Relaxed surfaces of RbLaAg2Sb2 (P-3m1)

Miller indices refer to the conventional cell with roughly a = 4.8 Å, c = 9.4 Å. A slab's termination, or an adsorbate's site, needn't be the most stable one. Unless it was free, the lattice is the bulk crystal's, which may come from another functional.

A (0001) slab (4 Ag, 2 La, 2 Rb and 4 Sb atoms), relaxed in RPBE:
12
Lattice="4.8702 0 0 0 8.4354 0 0 0 25.595" pbc="T T F"
Rb 0 8.313 8.383
Ag 0 2.831 10.673
Sb 2.435 1.407 10.779
Sb 0 5.618 10.935
Ag 2.435 7.024 10.902
La 2.435 4.181 12.746
La 0 0.037 12.849
Ag 0 5.629 14.693
Sb 2.435 7.036 14.66
Sb 0 2.811 14.816
Ag 2.435 1.386 14.922
Rb 2.435 4.34 17.212

A (0001) slab with CO added as an adsorbate (8 Ag, 1 C, 4 La, 1 O, 4 Rb and 8 Sb atoms), relaxed in RPBE with the first 14 atoms held:
26
Lattice="4.8702 8.4354 0 -4.8702 8.4354 0 0 0 25.595" pbc="T T F"
Rb 0 8.313 7.133
Rb 0 16.749 7.133
Ag 0 2.831 9.423
Ag 0 11.267 9.423
Sb -2.435 9.842 9.529
Sb 2.435 9.842 9.529
Sb 0 5.618 9.685
Ag -2.435 7.024 9.652
Ag 2.435 7.024 9.652
Sb 0 14.053 9.685
La -2.435 12.616 11.496
La 2.435 12.616 11.496
La 0 0.037 11.599
La 0 8.472 11.599
Sb -2.433 7.034 13.4
Sb 2.433 7.034 13.399
Ag 0 14.066 13.43
Ag 0 5.629 13.484
Sb 0 11.243 13.515
Sb 0 2.816 13.569
Ag -2.439 9.827 13.671
Ag 2.439 9.827 13.671
Rb -2.357 12.779 16.05
Rb 2.356 12.78 16.048
C -0.031 13.122 18.785
O -0.002 13.295 19.928
